Relaxed crystal structures

Fe2TiAl (Fm-3m), relaxed in PBE:
{"group": "Fm-3m", "cell": {"a": 5.827}, "sites": [["Fe", "8c", 0.25, 0.25, 0.25], ["Ti", "4a", 0, 0, 0], ["Al", "4b", 0.5, 0.5, 0.5]]}

Ti2ReFe (Fm-3m), relaxed in r2SCAN:
{"group": "Fm-3m", "cell": {"a": 6.096}, "sites": [["Ti", "8c", 0.25, 0.25, 0.25], ["Fe", "4a", 0, 0, 0], ["Re", "4b", 0.5, 0.5, 0.5]]}

Hf2ReFe (Fm-3m), relaxed in r2SCAN:
{"group": "Fm-3m", "cell": {"a": 6.462}, "sites": [["Hf", "8c", 0.25, 0.25, 0.25], ["Fe", "4a", 0, 0, 0], ["Re", "4b", 0.5, 0.5, 0.5]]}

Ti2ReFe (Fm-3m), relaxed in PBE:
{"group": "Fm-3m", "cell": {"a": 6.099}, "sites": [["Ti", "8c", 0.25, 0.25, 0.25], ["Fe", "4a", 0, 0, 0], ["Re", "4b", 0.5, 0.5, 0.5]]}
